Relaxed structures: P63/mmc TiSe(10-10) on I4/mcm W2B(001)

5 cells of TiSe(10-10) on 4 of W2B(001), with [1-21-3] along [1-10]; the film is strained by +3.8% and +2.6% in the plane and −2.4% along its normal. The learned potential PET-MAD placed the film on the substrate, for up to three pairs of terminations. DFT then relaxed up to 6 Å on each side of the interface, with the rest of the substrate held and the rest of the film rigid, and the same atoms of each slab alone.

The interface (40 B, 40 Se, 40 Ti and 80 W atoms), relaxed in r2SCAN+rVV10:
200
Lattice="5.5419 5.5419 0 -11.0838 11.0838 0 0 0 35.84" pbc="T T F"
B 0.002 0 6.699
B -5.54 5.542 6.699
B 0.002 5.542 6.699
B -2.769 8.309 6.696
B 2.773 8.309 6.696
B -5.54 11.084 6.699
B -8.311 13.851 6.696
B -2.769 13.851 6.696
W -0.953 1.816 7.416
W 0.956 3.723 7.417
W -1.814 4.586 7.414
W 3.728 4.586 7.414
W -3.721 6.495 7.417
W 1.821 6.495 7.417
W -6.495 7.358 7.416
W -0.953 7.358 7.416
W -4.586 9.265 7.417
W 0.956 9.265 7.417
W -7.355 10.128 7.414
W -1.814 10.128 7.414
W -9.263 12.036 7.417
W -3.721 12.036 7.417
W -6.495 12.9 7.416
W -4.586 14.807 7.417
B -5.541 5.54 8.624
B 0.001 5.54 8.624
B -2.769 8.309 8.624
B 2.773 8.309 8.624
B -11.082 11.082 8.624
B -5.541 11.082 8.624
B -8.311 13.851 8.624
B -2.769 13.851 8.624
W 0.951 1.821 9.775
W -0.949 3.721 9.772
W -3.721 4.591 9.775
W 1.821 4.591 9.775
W -1.82 6.489 9.775
W 3.722 6.489 9.775
W -4.591 7.363 9.775
W 0.951 7.363 9.775
W -6.491 9.263 9.772
W -0.949 9.263 9.772
W -9.263 10.133 9.775
W -3.721 10.133 9.775
W -7.362 12.031 9.775
W -1.82 12.031 9.775
W -4.591 12.905 9.775
W -6.491 14.805 9.772
B -2.769 2.769 10.996
B -5.54 5.541 10.999
B 0.002 5.541 10.999
B -8.311 8.311 10.996
B -2.769 8.31 10.996
B -11.082 11.082 10.999
B -5.54 11.082 10.999
B -8.311 13.852 10.996
W 3.704 4.607 12.145
W -7.373 10.152 12.144
W -9.257 12.015 12.149
W -3.711 12.004 12.146
W -4.616 14.791 12.148
W -0.937 1.838 12.161
W 0.933 3.715 12.156
W -1.829 4.611 12.163
W -3.699 6.481 12.155
W 1.835 6.486 12.162
W -6.471 7.371 12.15
W -0.926 7.38 12.167
W 0.948 9.247 12.174
W -4.606 9.25 12.159
W -1.825 10.143 12.165
W -6.471 12.902 12.154
B 2.761 2.765 13.298
B -5.535 5.548 13.331
B -2.756 8.316 13.344
B -2.77 13.845 13.308
B -5.544 16.618 13.349
B -2.766 2.78 13.392
B 0.011 5.555 13.408
B -5.545 11.074 13.405
W -0.923 3.697 14.52
W 1.857 4.58 14.545
W 3.714 6.447 14.533
W -6.487 9.208 14.516
W -9.252 10.125 14.525
W -3.679 10.127 14.539
W -7.412 12.035 14.531
W -1.825 12.015 14.535
W -4.598 12.937 14.514
W -6.506 14.769 14.532
W 0.95 1.825 14.559
W -3.719 4.642 14.567
W -1.831 6.509 14.56
W -4.582 7.366 14.562
W 0.967 7.39 14.576
W -0.91 9.267 14.585
B 0.057 5.565 15.635
B -2.744 2.794 15.676
B 5.517 5.52 15.748
B -5.56 11.08 15.657
B -2.796 13.838 15.791
B -5.486 5.527 15.897
B -2.763 8.345 15.855
B -8.319 13.81 15.856
W -0.982 1.823 16.848
W -1.838 4.672 16.817
W -6.457 7.399 16.818
W -7.364 10.134 16.817
W -3.784 11.997 16.848
W -4.706 14.743 16.817
W 0.927 3.805 16.886
W 3.666 4.565 16.922
W -0.876 7.357 16.905
W -4.638 9.371 16.924
W -1.793 10.159 16.921
W -9.3 11.969 16.924
W -6.488 12.784 16.939
W -3.701 6.598 16.991
W 1.96 6.593 17.002
W 1.127 9.271 17.008
Se -0.12 5.459 18.624
Se -8.922 9.914 18.836
Se 0.871 2.192 18.885
Ti -5.351 5.517 18.925
Se -1.295 8.815 18.946
Se -2.247 12.254 18.863
Ti -1.908 3.079 18.988
Ti 5.102 5.448 18.955
Ti -6.322 8.947 19.112
Ti -4.785 13.199 19.225
Ti 2.161 4.518 19.424
Ti -2.437 6.452 19.364
Ti -3.551 9.992 19.39
Ti -7.732 12.167 19.379
Ti 0.94 7.688 19.528
Se -3.542 4.368 20.529
Se 3.192 6.615 20.52
Se -4.506 7.694 20.52
Se -5.655 11.064 20.483
Se -6.797 14.406 20.487
Se 0.482 3.89 21.545
Se -0.739 7.106 21.558
Se -1.874 10.46 21.597
Se -9.494 11.624 21.578
Se -2.979 13.801 21.604
Ti 1.496 6.09 22.483
Ti 0.4 9.308 22.545
Ti -0.67 1.661 22.614
Ti 2.623 2.745 22.552
Ti -1.788 4.921 22.59
Ti -6.261 7.168 22.599
Ti -2.911 8.252 22.617
Ti -7.359 10.463 22.576
Ti -3.999 11.611 22.591
Ti -5.114 14.95 22.604
Se 3.745 4.972 23.418
Se -4.043 6.024 23.423
Se 2.635 8.268 23.415
Se -5.135 9.372 23.414
Se -6.243 12.711 23.413
Se 0.975 2.179 24.489
Se -0.134 5.504 24.489
Se -1.242 8.829 24.489
Se -9.001 9.937 24.489
Se -2.35 12.154 24.489
Ti -1.206 3.299 25.431
Ti 2.045 4.381 25.43
Ti 5.445 5.516 25.431
Ti -2.314 6.625 25.431
Ti 0.937 7.706 25.43
Ti -6.822 8.814 25.43
Ti -3.422 9.95 25.431
Ti -0.171 11.031 25.43
Ti -7.93 12.139 25.43
Ti -4.531 13.275 25.431
Se -3.46 4.395 26.168
Se 3.19 6.612 26.168
Se -4.568 7.72 26.168
Se -5.677 11.045 26.168
Se -6.785 14.37 26.168
Se 0.416 3.847 27.569
Se -0.692 7.172 27.569
Se -1.801 10.497 27.569
Se -9.559 11.605 27.569
Se -2.909 13.822 27.569
Ti -0.89 1.564 28.037
Ti -1.998 4.889 28.037
Ti 1.725 6.128 28.039
Ti -6.034 7.236 28.039
Ti -3.107 8.214 28.037
Ti 0.616 9.453 28.039
Ti -7.142 10.561 28.039
Ti -4.215 11.539 28.037
Ti -8.251 13.886 28.039
Ti -5.323 14.864 28.037
Se 3.745 4.953 29.265
Se -4.014 6.062 29.265
Se 2.636 8.278 29.265
Se -5.122 9.387 29.265
Se -6.231 12.712 29.265

The strained slab of P63/mmc TiSe(10-10) alone (40 Se and 40 Ti atoms), relaxed in r2SCAN+rVV10:
80
Lattice="5.5419 5.5419 0 -11.0838 11.0838 0 0 0 24" pbc="T T F"
Se 1 2.176 6.711
Se -0.108 5.502 6.711
Se -1.217 8.827 6.711
Se -8.975 9.935 6.711
Se -2.325 12.152 6.711
Ti -1.054 3.349 7.909
Ti 1.946 4.33 7.908
Ti -2.162 6.673 7.909
Ti 0.838 7.656 7.908
Ti -6.921 8.764 7.908
Ti -3.271 9.999 7.909
Ti -0.27 10.981 7.908
Ti -11.029 11.107 7.909
Ti -8.029 12.09 7.908
Ti -4.379 13.323 7.908
Se -3.433 4.393 8.316
Se 3.217 6.61 8.316
Se -4.541 7.718 8.316
Se -5.65 11.043 8.316
Se -6.758 14.369 8.316
Se 0.447 3.837 9.766
Se -0.661 7.162 9.766
Se -1.769 10.487 9.766
Se -9.527 11.595 9.766
Se -2.878 13.812 9.766
Ti -0.69 1.607 10.425
Ti 2.693 2.741 10.424
Ti -1.799 4.933 10.423
Ti 1.585 6.065 10.425
Ti -6.174 7.174 10.425
Ti -2.907 8.258 10.425
Ti 0.477 9.39 10.424
Ti -7.282 10.498 10.425
Ti -4.016 11.582 10.424
Ti -5.124 14.908 10.424
Se 3.773 4.945 11.409
Se -3.986 6.053 11.408
Se 2.665 8.27 11.408
Se -5.094 9.378 11.409
Se -6.203 12.704 11.408
Se 1.002 2.175 12.526
Se -0.106 5.5 12.526
Se -1.214 8.825 12.526
Se -8.973 9.933 12.526
Se -2.323 12.15 12.526
Ti -1.178 3.295 13.468
Ti 2.073 4.377 13.467
Ti 5.472 5.512 13.468
Ti -2.286 6.62 13.468
Ti 0.965 7.702 13.467
Ti -6.794 8.81 13.467
Ti -3.395 9.946 13.468
Ti -0.144 11.027 13.467
Ti -7.902 12.135 13.467
Ti -4.503 13.271 13.468
Se -3.432 4.391 14.204
Se 3.218 6.608 14.204
Se -4.541 7.716 14.204
Se -5.649 11.041 14.204
Se -6.757 14.366 14.204
Se 0.444 3.843 15.606
Se -0.665 7.168 15.606
Se -1.773 10.493 15.606
Se -9.532 11.601 15.606
Se -2.881 13.818 15.606
Ti -0.862 1.56 16.074
Ti -1.971 4.885 16.074
Ti 1.752 6.124 16.076
Ti -6.006 7.232 16.076
Ti -3.079 8.21 16.074
Ti 0.644 9.449 16.076
Ti -7.115 10.557 16.076
Ti -4.187 11.535 16.074
Ti -8.223 13.883 16.076
Ti -5.296 14.861 16.074
Se 3.772 4.949 17.301
Se -3.986 6.058 17.301
Se 2.664 8.274 17.301
Se -5.095 9.383 17.301
Se -6.203 12.708 17.301

The interface (40 B, 40 Se, 40 Ti and 80 W atoms), relaxed in r2SCAN+rVV10:
200
Lattice="5.5419 5.5419 0 -11.0838 11.0838 0 0 0 35.84" pbc="T T F"
B -2.771 8.307 6.657
B 2.771 8.307 6.657
B -8.313 13.849 6.657
B -2.771 13.849 6.657
W -0.973 1.786 7.421
W 0.974 3.752 7.418
W -1.782 4.561 7.418
W 3.76 4.561 7.418
W -3.751 6.514 7.422
W 1.791 6.514 7.422
W -6.515 7.328 7.421
W -0.973 7.328 7.421
W -4.568 9.294 7.418
W 0.974 9.294 7.418
W -7.324 10.103 7.418
W -1.782 10.103 7.418
W -9.293 12.056 7.422
W -3.751 12.056 7.422
W -6.515 12.87 7.421
W -4.568 14.836 7.418
B -5.541 5.54 8.599
B 0.001 5.54 8.599
B -2.771 8.31 8.551
B 2.771 8.31 8.551
B -11.082 11.082 8.599
B -5.541 11.082 8.599
B -8.313 13.852 8.551
B -2.771 13.852 8.551
W 0.958 1.822 9.756
W -0.958 3.719 9.753
W -3.72 4.582 9.754
W 1.822 4.582 9.754
W -1.823 6.496 9.756
W 3.719 6.496 9.756
W -4.583 7.364 9.756
W 0.958 7.364 9.756
W -6.5 9.261 9.753
W -0.958 9.261 9.753
W -9.262 10.124 9.754
W -3.72 10.124 9.754
W -7.365 12.038 9.756
W -1.823 12.038 9.756
W -4.583 12.906 9.756
W -6.5 14.802 9.753
B -2.769 2.769 11.011
B -5.54 5.54 10.967
B 0.001 5.54 10.967
B -8.311 8.311 11.011
B -2.769 8.311 11.011
B -11.082 11.082 10.967
B -5.54 11.082 10.967
B -8.311 13.853 11.011
W -0.943 1.828 12.144
W 0.943 3.714 12.144
W -1.828 4.599 12.144
W 3.714 4.599 12.144
W -3.714 6.485 12.144
W 1.828 6.485 12.144
W -6.485 7.37 12.144
W -0.943 7.37 12.144
W -4.599 9.256 12.144
W 0.943 9.256 12.144
W -7.37 10.141 12.144
W -1.828 10.141 12.144
W -9.256 12.027 12.144
W -3.714 12.027 12.144
W -6.485 12.912 12.144
W -4.599 14.798 12.144
B -2.771 2.771 13.28
B 2.769 2.771 13.265
B -8.313 8.313 13.268
B -2.769 8.312 13.264
B 0 5.542 13.391
B -5.545 5.554 13.393
B -5.542 11.084 13.434
B -5.539 16.613 13.392
W 0.948 1.858 14.516
W -0.96 3.686 14.516
W -3.687 4.61 14.512
W 1.835 4.562 14.536
W -1.835 6.521 14.536
W 3.688 6.473 14.512
W -4.573 7.413 14.546
W 0.96 7.397 14.516
W -6.521 9.23 14.545
W -0.949 9.225 14.516
W -9.226 10.116 14.53
W -3.676 10.109 14.539
W -7.409 12.057 14.539
W -1.858 12.051 14.53
W -4.563 12.937 14.545
W -6.511 14.754 14.545
B 0 5.541 15.649
B -5.539 5.558 15.611
B -5.542 11.083 15.591
B -5.545 16.609 15.613
B -2.771 2.771 15.766
B 2.718 2.764 15.864
B -8.313 8.312 15.876
B -2.718 8.319 15.864
W -0.888 1.802 16.839
W 0.886 9.281 16.839
W 0.847 3.793 16.95
W -1.801 4.634 16.872
W 3.74 4.592 16.89
W 1.801 6.45 16.873
W -3.74 6.49 16.888
W -6.469 7.333 16.91
W -0.847 7.288 16.949
W -4.598 9.311 16.91
W -7.359 10.174 16.92
W -1.748 10.209 16.906
W -9.336 11.957 16.905
W -3.725 11.991 16.92
W -6.487 12.855 16.911
W -4.616 14.832 16.91
B -2.771 2.771 17.587
B 2.623 2.725 17.724
B -2.624 8.357 17.723
B -2.771 13.853 17.768
Se -5.542 11.082 18.665
Se -3.438 4.602 19.001
Se 3.439 6.475 19.002
Se -4.702 7.633 19.012
Se -6.383 14.53 19.013
Ti -0.335 10.915 19.066
Ti -10.747 11.248 19.064
Ti -1.138 3.346 19.331
Ti 1.138 7.732 19.33
Ti 2.153 4.295 19.381
Ti -2.153 6.783 19.379
Ti -6.859 8.846 19.419
Ti -3.252 9.867 19.411
Ti -7.833 12.296 19.411
Ti -4.225 13.318 19.418
Se 0 5.539 20.436
Se 1.062 2.217 20.525
Se -1.063 8.86 20.525
Se -8.878 10.041 20.542
Se -2.207 12.121 20.542
Se 2.77 8.309 21.6
Se -4.998 9.45 21.558
Se -6.088 12.71 21.558
Se 3.795 4.938 21.66
Se -3.8 6.138 21.659
Ti -7.207 10.536 22.547
Ti -3.88 11.624 22.547
Ti -0.575 1.632 22.588
Ti -1.663 4.992 22.564
Ti 1.66 6.085 22.564
Ti -6.082 7.221 22.584
Ti -2.779 8.335 22.558
Ti 0.572 9.444 22.588
Ti -8.307 13.824 22.559
Ti -5.005 14.939 22.584
Se 0.539 3.863 23.429
Se -0.543 7.213 23.429
Se -1.653 10.539 23.439
Se -9.434 11.621 23.439
Se -2.773 13.851 23.419
Se -3.326 4.431 24.5
Se 3.324 6.648 24.5
Se -4.435 7.756 24.5
Se -5.543 11.081 24.5
Se -6.651 14.406 24.5
Ti -1.147 3.308 25.441
Ti 2.252 4.443 25.442
Ti 5.503 5.524 25.441
Ti -5.507 5.552 25.442
Ti -2.256 6.633 25.441
Ti 1.144 7.768 25.442
Ti -6.615 8.877 25.442
Ti -3.364 9.958 25.441
Ti -7.723 12.202 25.442
Ti -4.472 13.283 25.441
Se 1.106 2.214 26.178
Se -0.002 5.539 26.178
Se -1.111 8.864 26.178
Se -8.869 9.972 26.178
Se -2.219 12.189 26.178
Se 3.874 4.99 27.58
Se -3.885 6.099 27.58
Se 2.765 8.316 27.58
Se -4.993 9.424 27.58
Se -6.102 12.749 27.58
Ti -0.359 1.73 28.05
Ti 2.568 2.708 28.048
Ti -1.468 5.055 28.05
Ti 1.459 6.033 28.048
Ti -6.299 7.141 28.048
Ti -2.576 8.38 28.05
Ti 0.351 9.358 28.048
Ti -7.408 10.467 28.048
Ti -3.685 11.705 28.05
Ti -4.793 15.03 28.05
Se 0.552 3.881 29.275
Se -0.556 7.206 29.275
Se -8.315 8.314 29.275
Se -1.665 10.531 29.275
Se -9.424 11.639 29.275

The interface (40 B, 40 Se, 40 Ti and 80 W atoms), relaxed in r2SCAN+rVV10:
200
Lattice="5.5419 5.5419 0 -11.0838 11.0838 0 0 0 35.84" pbc="T T F"
W 0.876 1.709 6.795
W -0.874 3.824 6.802
W -3.83 4.669 6.795
W 1.712 4.669 6.795
W -1.717 6.415 6.801
W 3.825 6.415 6.801
W -4.666 7.251 6.795
W 0.876 7.251 6.795
W -6.416 9.366 6.802
W -0.874 9.366 6.802
W -9.372 10.21 6.795
W -3.83 10.21 6.795
W -7.259 11.957 6.801
W -1.717 11.957 6.801
W -4.666 12.793 6.795
W -6.416 14.908 6.802
B 2.767 2.77 7.643
B -2.775 8.312 7.643
B 2.767 8.312 7.643
B -2.775 13.854 7.643
B 0 5.54 8.075
B 5.542 5.54 8.075
B -5.542 11.082 8.075
B 0 11.082 8.075
W -0.987 1.849 9.101
W 0.987 3.691 9.1
W -1.849 4.556 9.102
W 3.693 4.556 9.102
W -3.692 6.529 9.098
W 1.85 6.529 9.098
W -6.529 7.391 9.101
W -0.987 7.391 9.101
W -4.555 9.232 9.1
W 0.987 9.232 9.1
W -7.391 10.098 9.102
W -1.849 10.098 9.102
W -9.233 12.071 9.098
W -3.692 12.071 9.098
W -6.529 12.933 9.101
W -4.555 14.774 9.1
B -5.541 5.541 10.232
B 0.001 5.541 10.232
B -11.083 11.082 10.232
B -5.541 11.082 10.232
B -2.77 2.77 10.392
B -8.312 8.312 10.392
B -2.77 8.312 10.392
B -8.312 13.853 10.392
W 0.943 1.828 11.488
W -0.943 3.714 11.488
W -3.714 4.599 11.488
W 1.828 4.599 11.488
W -1.828 6.485 11.488
W 3.714 6.485 11.488
W -4.599 7.37 11.488
W 0.943 7.37 11.488
W -6.485 9.256 11.488
W -0.943 9.256 11.488
W -9.256 10.141 11.488
W -3.714 10.141 11.488
W -7.37 12.027 11.488
W -1.828 12.027 11.488
W -4.599 12.912 11.488
W -6.485 14.798 11.488
B 2.771 2.771 12.647
B -2.771 8.313 12.644
B 0 0 12.66
B -2.77 2.769 12.677
B -5.542 5.542 12.659
B 0 5.542 12.66
B -8.314 8.315 12.677
B -5.542 11.085 12.66
W -0.933 1.816 13.891
W 0.937 3.722 13.876
W -1.817 4.61 13.889
W 3.727 4.608 13.877
W -3.72 6.476 13.865
W 1.819 6.466 13.885
W -6.474 7.365 13.881
W -0.94 7.356 13.873
W -4.602 9.27 13.873
W 0.932 9.261 13.88
W -7.36 10.161 13.885
W -1.822 10.151 13.865
W -9.269 12.019 13.877
W -3.725 12.017 13.889
W -6.479 12.904 13.876
W -4.609 14.81 13.891
B -2.771 8.313 15.049
B 2.771 2.771 15.052
B -5.542 5.542 15.132
B -0.006 5.539 15.149
B -8.315 8.32 15.056
B 2.773 8.306 15.056
B -5.536 11.088 15.149
B 0 0 15.157
W -3.661 4.601 16.245
W -4.584 7.348 16.245
W 0.936 7.421 16.244
W -6.478 9.206 16.244
W -0.958 9.279 16.245
W -1.881 12.026 16.245
W 0.95 1.806 16.275
W -0.946 3.662 16.273
W 1.801 4.587 16.26
W -1.808 6.498 16.275
W 3.666 6.483 16.27
W -9.209 10.144 16.27
W -3.734 10.128 16.276
W -7.343 12.039 16.26
W -4.596 12.965 16.273
W -6.492 14.82 16.275
B 2.771 2.771 16.837
B -2.771 8.313 16.857
B -5.542 5.542 17.048
B 0 0 17.101
B -0.007 5.541 17.078
B -5.534 11.086 17.078
B -8.299 8.316 17.284
B 2.757 8.311 17.286
Ti 1.718 6.149 18.597
Ti -6.142 7.245 18.598
Ti 0.601 9.382 18.598
Ti -7.258 10.478 18.598
Ti -0.618 1.731 18.697
Ti -1.721 4.938 18.687
Ti -3.821 11.689 18.688
Ti -4.923 14.896 18.698
Ti 2.772 2.772 18.889
Ti -2.77 8.314 18.952
Se 0.668 3.943 19.729
Se 3.78 4.966 19.725
Se -4.005 6.072 19.733
Se -0.436 7.25 19.727
Se -5.104 9.378 19.728
Se -1.535 10.556 19.733
Se -9.321 11.662 19.724
Se -6.208 12.684 19.73
Se -8.189 8.346 19.782
Se 2.648 8.282 19.782
Se -0.552 1.673 21.502
Se -1.668 4.989 21.5
Se -3.87 11.64 21.5
Se -4.987 14.956 21.502
Se -2.769 8.314 21.57
Ti 0.465 3.85 22.436
Ti 3.974 5.03 22.434
Ti -9.512 11.599 22.433
Ti -6.003 12.779 22.438
Ti -2.686 2.803 22.495
Ti -3.791 6.118 22.452
Ti -0.632 7.163 22.451
Ti -4.905 9.465 22.452
Ti -1.746 10.51 22.451
Ti -2.851 13.825 22.494
Se 1.668 6.093 23.042
Se -6.089 7.209 23.049
Se 0.552 9.42 23.049
Se -7.206 10.536 23.042
Se 2.773 2.773 23.062
Se 0.002 0.003 24.295
Se -1.106 3.328 24.295
Se -2.214 6.653 24.295
Se -3.323 9.979 24.295
Se -4.431 13.304 24.295
Ti 1.073 2.205 25.236
Ti -3.286 4.449 25.237
Ti -0.035 5.53 25.236
Ti 3.364 6.666 25.237
Ti -4.395 7.774 25.237
Ti -1.144 8.855 25.236
Ti -8.902 9.964 25.236
Ti -5.503 11.099 25.237
Ti -2.252 12.18 25.236
Ti -6.611 14.424 25.237
Se 2.218 4.436 25.973
Se -5.541 5.545 25.973
Se 1.11 7.761 25.973
Se -6.649 8.87 25.973
Se -7.757 12.195 25.973
Se -0.556 1.671 27.375
Se -1.665 4.996 27.375
Se -2.773 8.321 27.375
Se -3.881 11.646 27.375
Se -4.99 14.972 27.375
Ti 0.753 3.952 27.845
Ti 3.68 4.93 27.843
Ti -4.079 6.039 27.843
Ti -0.356 7.277 27.845
Ti 2.571 8.255 27.843
Ti -8.115 8.386 27.845
Ti -5.187 9.364 27.843
Ti -1.464 10.603 27.845
Ti -9.223 11.711 27.845
Ti -6.296 12.689 27.843
Se 2.772 2.778 29.07
Se 1.664 6.103 29.07
Se -6.095 7.211 29.07
Se 0.555 9.428 29.07
Se -7.203 10.536 29.07
